Relaxed surfaces of TaTiRu2 (Fm-3m)

Miller indices refer to the conventional cell with roughly a = 6.2 Å. A slab's termination, or an adsorbate's site, needn't be the most stable one. Unless it was free, the lattice is the bulk crystal's, which may come from another functional.

A (110) slab (14 Ru, 7 Ta and 7 Ti atoms), relaxed in r2SCAN:
28
Lattice="4.4011 0 0 0 6.2241 0 0 0 28.1032" pbc="T T F"
Ti 0 3.112 7.317
Ta 0 0 7.398
Ru 2.201 1.532 7.62
Ru 2.201 4.692 7.62
Ti 2.201 0 9.574
Ta 2.201 3.112 9.6
Ru 0 1.553 9.663
Ru 0 4.671 9.663
Ta 0 0 11.845
Ru 2.201 1.554 11.861
Ti 0 3.112 11.851
Ru 2.201 4.67 11.861
Ti 2.201 0 14.052
Ru 0 1.557 14.052
Ta 2.201 3.112 14.052
Ru 0 4.667 14.052
Ru 2.201 1.554 16.242
Ru 2.201 4.67 16.242
Ta 0 0 16.258
Ti 0 3.112 16.252
Ru 0 1.553 18.44
Ru 0 4.671 18.44
Ti 2.201 0 18.53
Ta 2.201 3.112 18.504
Ru 2.201 1.532 20.484
Ru 2.201 4.692 20.484
Ta 0 0 20.705
Ti 0 3.112 20.786

A (211) slab (16 Ru, 8 Ta and 8 Ti atoms), relaxed in r2SCAN:
32
Lattice="4.4011 0 0 0 10.7804 0 0 0 23.7934" pbc="T T F"
Ta 0 0.036 7.561
Ti 0 5.48 7.566
Ru 0 2.622 7.666
Ru 0 8.117 7.704
Ti 2.201 1.87 8.544
Ta 2.201 7.25 8.621
Ru 2.201 10.032 8.749
Ru 2.201 4.639 8.778
Ta 0 3.579 9.948
Ti 0 8.956 9.937
Ru 0 0.887 10.001
Ru 0 6.268 10.02
Ta 2.201 0 11.24
Ti 2.201 5.387 11.219
Ru 2.201 8.07 11.249
Ru 2.201 2.683 11.252
Ru 0 4.504 12.542
Ru 0 9.897 12.545
Ti 0 1.8 12.574
Ta 0 7.187 12.554
Ru 2.201 0.919 13.773
Ta 2.201 3.608 13.845
Ru 2.201 6.3 13.792
Ti 2.201 9.012 13.856
Ru 0 2.548 15.015
Ru 0 7.935 15.045
Ti 0 5.317 15.249
Ta 0 10.717 15.172
Ru 2.201 4.565 16.128
Ru 2.201 9.85 16.09
Ti 2.201 1.707 16.227
Ta 2.201 7.151 16.232

A (531) slab (40 Ru, 20 Ta and 20 Ti atoms), relaxed in r2SCAN:
80
Lattice="7.6229 0 0 2.541 15.0325 0 0 0 25.4206" pbc="T T F"
Ti 2.583 9.955 7.65
Ru 3.949 3.411 7.907
Ru 5.138 10.891 7.948
Ta 7.557 11.686 8.049
Ta 6.327 4.106 8.059
Ti 3.772 5.826 8.406
Ru 2.48 12.415 8.445
Ti 5.032 13.356 8.412
Ru 1.228 5.008 8.456
Ru 6.301 6.579 8.914
Ru 7.602 14.098 8.94
Ta 8.827 7.492 8.978
Ta 10.121 15.018 8.974
Ti 5.03 1.656 9.317
Ru 3.693 8.389 9.335
Ti 6.33 9.201 9.336
Ru 2.44 0.789 9.435
Ru 7.512 2.541 9.827
Ru 8.844 10.073 9.811
Ta 2.495 3.383 9.965
Ta 3.832 10.962 10.095
Ru 5.044 4.273 10.345
Ru 6.348 11.794 10.39
Ti 7.634 5.157 10.556
Ti 8.894 12.676 10.597
Ru 2.561 6.013 10.875
Ru 3.8 13.529 10.89
Ta 5.083 6.885 11.087
Ta 6.351 14.402 11.118
Ru 6.375 0.215 11.395
Ru 7.642 7.751 11.388
Ti 1.277 1.062 11.616
Ti 2.549 8.591 11.638
Ru 3.83 1.943 11.917
Ru 5.097 9.442 11.932
Ta 6.352 2.776 12.141
Ta 7.615 10.293 12.187
Ru 1.281 3.65 12.425
Ru 2.546 11.169 12.482
Ti 3.799 4.499 12.673
Ti 5.094 12.037 12.747
Ru 6.347 5.367 12.939
Ru 7.612 12.886 12.996
Ta 1.278 6.243 13.234
Ta 2.541 13.76 13.279
Ru 3.796 7.094 13.489
Ru 5.063 14.593 13.503
Ti 5.075 0.441 13.805
Ti 6.344 7.945 13.782
Ru 7.6 1.288 14.026
Ru 8.875 8.785 14.033
Ta 2.542 2.134 14.302
Ta 3.81 9.651 14.333
Ru 5.093 3.007 14.531
Ru 6.333 10.522 14.546
Ti 7.622 3.86 14.823
Ti 8.882 11.379 14.865
Ru 2.545 4.741 15.031
Ru 3.849 12.262 15.075
Ta 5.061 5.573 15.325
Ta 6.399 13.153 15.455
Ru 7.672 6.463 15.609
Ru 9.005 13.995 15.594
Ru 3.912 0.715 15.986
Ti 2.564 7.335 16.085
Ru 5.201 8.147 16.085
Ti 3.863 14.88 16.103
Ta 6.396 1.518 16.447
Ta 7.69 9.044 16.442
Ru 1.291 2.438 16.481
Ru 2.593 9.957 16.507
Ti 3.861 3.18 17.008
Ru 6.413 4.121 16.975
Ti 5.121 10.71 17.015
Ru 7.666 11.527 16.965
Ta 1.337 4.85 17.372
Ta 2.566 12.429 17.362
Ru 3.755 5.645 17.472
Ru 4.945 13.125 17.513
Ti 6.31 6.581 17.77

A (331) slab (32 Ru, 16 Ta and 16 Ti atoms), relaxed in r2SCAN:
64
Lattice="8.8021 0 0 2.2005 9.5919 0 0 0 26.3232" pbc="T T F"
Ti 4.4 2.942 7.606
Ru 2.383 1.439 8.055
Ru 6.42 1.446 8.056
Ta 2.204 9.486 8.24
Ta 6.606 9.46 8.171
Ti 2.196 6.512 8.741
Ru 4.379 8.035 8.673
Ru 8.824 8.054 8.688
Ti 6.607 6.503 8.766
Ru 4.4 4.942 9.319
Ru 8.804 5.055 9.403
Ta 2.14 3.554 9.47
Ta 6.663 3.551 9.476
Ru 4.402 2.003 10.012
Ru 8.803 1.965 9.961
Ti 2.219 0.498 10.257
Ti 6.586 0.496 10.263
Ru 2.203 8.57 10.666
Ru 6.603 8.563 10.682
Ta 8.807 7.049 11
Ta 4.399 7.054 10.982
Ru 2.227 5.568 11.384
Ru 6.577 5.566 11.386
Ti 4.407 4.034 11.686
Ti 8.795 4.047 11.676
Ru 2.211 2.54 12.07
Ru 6.591 2.538 12.085
Ta 8.805 1.025 12.432
Ta 4.399 1.008 12.474
Ru 4.399 9.087 12.8
Ru 8.806 9.094 12.814
Ti 2.208 7.582 13.163
Ti 6.594 7.563 13.16
Ru 4.403 6.058 13.523
Ru 8.799 6.051 13.509
Ta 2.202 4.545 13.849
Ta 6.599 4.528 13.891
Ru 8.812 3.015 14.238
Ru 4.39 3.013 14.254
Ti 2.195 1.519 14.637
Ti 6.608 1.506 14.647
Ru 2.225 9.579 14.938
Ru 6.575 9.577 14.939
Ta 4.403 8.091 15.341
Ta 8.797 8.096 15.323
Ru 2.2 6.582 15.642
Ru 6.6 6.575 15.657
Ti 4.383 5.055 16.066
Ti 8.818 5.058 16.06
Ru 2.199 3.55 16.311
Ru 6.601 3.589 16.362
Ta 8.741 2.002 16.847
Ru 6.6 0.498 16.921
Ta 4.462 1.999 16.854
Ru 2.201 0.612 17.004
Ru 8.78 7.091 17.636
Ti 2.195 8.642 17.557
Ti 6.606 8.634 17.582
Ru 4.423 7.11 17.65
Ta 6.599 5.659 18.083
Ta 2.196 5.685 18.152
Ru 4.219 4.114 18.269
Ru 8.984 4.107 18.267
Ti 2.202 2.611 18.717

A (531) slab (20 Ru, 10 Ta and 10 Ti atoms), relaxed in r2SCAN with the first 16 atoms held:
40
Lattice="7.6229 0 0 -1.2705 7.5163 0 0 0 25.1576" pbc="T T F"
Ti 1.27 6.657 10.606
Ru 1.27 1.503 10.869
Ta 0 3.866 11.132
Ru 6.352 6.228 11.395
Ti 6.352 1.074 11.658
Ru 5.082 3.436 11.921
Ta 3.811 5.798 12.184
Ru 3.811 0.644 12.447
Ti 2.541 3.007 12.71
Ru 1.27 5.369 12.973
Ta 1.27 0.215 13.236
Ru 0 2.577 13.499
Ti 6.352 4.939 13.762
Ru 5.082 7.302 14.025
Ta 5.082 2.148 14.288
Ru 3.811 4.51 14.551
Ti 5.059 0.851 7.661
Ru 3.659 3.26 7.94
Ta 2.471 5.502 8.045
Ru 2.638 0.371 8.423
Ti 1.238 2.734 8.4
Ru 0.092 5.12 8.93
Ta -1.174 7.459 8.967
Ru 6.389 2.242 9.349
Ti 5.142 4.712 9.331
Ru 3.872 7.04 9.812
Ta 3.821 1.946 10.066
Ru 2.57 4.288 10.379
Ti 2.548 6.867 14.861
Ru 2.515 1.756 15.049
Ta 1.221 4.124 15.441
Ru -0.031 6.557 15.563
Ru 6.275 3.736 15.976
Ti -0.063 1.344 16.08
Ta 5.108 6.052 16.43
Ru 4.998 0.88 16.477
Ru 2.63 5.641 16.947
Ti 3.845 3.257 16.991
Ta 2.56 0.461 17.344
Ru 1.478 2.685 17.496

A (331) slab (16 Ru, 8 Ta and 8 Ti atoms), relaxed in r2SCAN with the first 12 atoms held:
32
Lattice="4.4011 0 0 2.2005 9.5919 0 0 0 25.9662" pbc="T T F"
Ta 4.401 7.068 11.02
Ru 2.201 5.553 11.377
Ti 4.401 4.039 11.734
Ru 2.201 2.524 12.091
Ta 4.401 1.01 12.448
Ru 4.401 9.087 12.805
Ti 2.201 7.573 13.162
Ru 4.401 6.058 13.519
Ta 2.201 4.544 13.876
Ru 4.401 3.029 14.233
Ti 2.201 1.515 14.589
Ru 0 0 14.946
Ti 4.401 2.845 7.595
Ru 2.201 1.469 8.032
Ta 2.201 9.481 8.158
Ru 4.401 8.061 8.702
Ti 2.201 6.5 8.779
Ru 4.401 4.977 9.34
Ta 2.201 3.561 9.505
Ru 4.401 1.975 9.975
Ti 2.201 0.49 10.263
Ru 2.201 8.566 10.683
Ta 4.401 8.113 15.342
Ru 2.201 6.594 15.648
Ti 4.401 5.059 16.07
Ru 2.201 3.533 16.323
Ta 4.401 2.024 16.818
Ru 2.201 0.548 16.904
Ru 4.401 7.156 17.643
Ti 2.201 8.651 17.57
Ta 2.201 5.664 18.085
Ru 4.401 4.253 18.223

A (100) slab (10 Ru, 5 Ta and 5 Ti atoms), relaxed in r2SCAN:
20
Lattice="4.4011 0 0 0 4.4011 0 0 0 30.4601" pbc="T T F"
Ru 0 2.201 7.739
Ti 0 0 8.912
Ta 2.201 2.201 8.985
Ru 2.201 0 10.521
Ru 0 2.201 10.614
Ta 0 0 12.106
Ti 2.201 2.201 12.106
Ru 2.201 0 13.665
Ru 0 2.201 13.69
Ti 0 0 15.23
Ta 2.201 2.201 15.23
Ru 2.201 0 16.795
Ru 0 2.201 16.77
Ta 0 0 18.354
Ti 2.201 2.201 18.354
Ru 0 2.201 19.846
Ru 2.201 0 19.939
Ti 0 0 21.548
Ta 2.201 2.201 21.476
Ru 0 2.201 22.721

A (311) slab (28 Ru, 14 Ta and 14 Ti atoms), relaxed in r2SCAN:
56
Lattice="7.6229 0 0 2.541 8.4274 0 0 0 28.0364" pbc="T T F"
Ti 2.545 3.829 7.639
Ru 6.237 0.417 8.106
Ru 7.583 4.62 8.149
Ta 3.833 1.072 8.447
Ta 5.167 5.398 8.457
Ru 1.445 1.97 8.978
Ru 2.675 5.984 8.985
Ti 6.38 2.659 9.109
Ti 7.707 6.885 9.126
Ru 3.904 3.418 9.78
Ru 5.167 7.639 9.832
Ta 2.587 8.416 10.112
Ta 8.877 4.217 10.261
Ru 5.105 0.765 10.732
Ru 6.348 4.975 10.755
Ti 2.533 1.538 11.176
Ti 3.802 5.744 11.184
Ru 7.61 2.275 11.692
Ru 8.893 6.539 11.688
Ta 5.11 3.053 12.132
Ta 6.374 7.274 12.12
Ru 2.557 3.824 12.614
Ru 3.815 8.043 12.596
Ti 6.382 0.372 13.067
Ti 7.638 4.594 13.1
Ru 3.821 1.148 13.537
Ru 5.088 5.359 13.543
Ta 1.27 1.915 14.018
Ta 2.541 6.129 14.018
Ru 6.343 2.683 14.499
Ru 7.617 6.899 14.494
Ti 5.067 7.664 14.936
Ti 3.782 3.459 14.969
Ru 7.607 0.007 15.422
Ru 8.89 4.215 15.44
Ta 5.053 0.777 15.904
Ta 6.331 4.984 15.917
Ru 2.554 1.555 16.345
Ru 3.812 5.719 16.348
Ti 7.631 2.293 16.861
Ti 8.902 6.514 16.852
Ru 5.059 3.066 17.305
Ru 6.357 7.283 17.281
Ta 3.828 8.041 17.776
Ta 2.495 3.842 17.924
Ru 7.537 4.619 18.205
Ru 6.26 0.413 18.256
Ti 3.784 1.172 18.927
Ti 4.998 5.373 18.911
Ru 1.096 1.86 19.058
Ru 2.407 6.274 19.051
Ta 6.331 2.758 19.589
Ta 7.537 6.86 19.58
Ru 3.926 3.414 19.931
Ru 5.121 7.638 19.888
Ti 7.619 0.002 20.398

A (111) slab (16 Ru, 8 Ta and 8 Ti atoms), relaxed in r2SCAN:
32
Lattice="4.4011 0 0 0 7.6229 0 0 0 29.2738" pbc="T T F"
Ti 0 2.469 7.612
Ru 2.201 1.365 8.548
Ru 0 4.919 8.593
Ta 0 7.574 9.141
Ta 2.201 3.837 9.198
Ru 0 2.491 10.212
Ru 2.201 6.413 10.202
Ti 2.201 1.263 10.989
Ti 0 5.079 10.979
Ru 0 0.009 11.945
Ru 2.201 3.8 11.957
Ta 2.201 6.352 12.82
Ta 0 2.54 12.86
Ru 2.201 1.269 13.746
Ru 0 5.083 13.74
Ti 2.201 3.825 14.648
Ti 0 7.609 14.626
Ru 0 2.543 15.528
Ru 2.201 6.351 15.534
Ta 2.201 1.271 16.413
Ta 0 5.083 16.454
Ru 0 0.012 17.317
Ru 2.201 3.803 17.328
Ti 0 2.549 18.285
Ti 2.201 6.355 18.295
Ru 2.201 1.321 19.062
Ru 0 5.022 19.072
Ta 2.201 3.86 20.133
Ta 0 7.598 20.075
Ru 0 2.446 20.726
Ru 2.201 6.515 20.681
Ti 2.201 1.343 21.662

A (210) slab (16 Ru, 8 Ta and 8 Ti atoms), relaxed in r2SCAN:
32
Lattice="6.2241 0 0 -3.112 6.9587 0 0 0 26.0339" pbc="T T F"
Ru 1.533 6.086 7.68
Ti 3.045 4.108 8.141
Ta 0.035 4.126 8.204
Ru 1.529 2.202 9.003
Ru 4.669 2.199 8.961
Ta 0.018 0.047 9.417
Ti 3.106 0.057 9.351
Ru -1.561 4.929 10.223
Ru 1.557 4.916 10.263
Ti -0.003 2.779 10.913
Ta 3.118 2.786 10.923
Ru 1.559 0.684 11.626
Ru 4.678 0.67 11.61
Ta -0.004 5.586 12.315
Ti 3.119 5.581 12.316
Ru -1.55 3.468 13.022
Ru 1.55 3.491 13.012
Ta 0.004 1.373 13.719
Ti 3.105 1.378 13.718
Ru -1.559 6.275 14.408
Ru 1.546 6.289 14.424
Ti 0.003 4.18 15.121
Ta 3.106 4.173 15.111
Ru 1.561 2.03 15.811
Ru 4.667 2.043 15.771
Ta -0.018 6.912 16.617
Ti 3.118 6.901 16.683
Ru -1.529 4.757 17.031
Ru 1.556 4.76 17.073
Ta -0.035 2.832 17.83
Ti 3.179 2.85 17.893
Ru 4.691 0.873 18.354
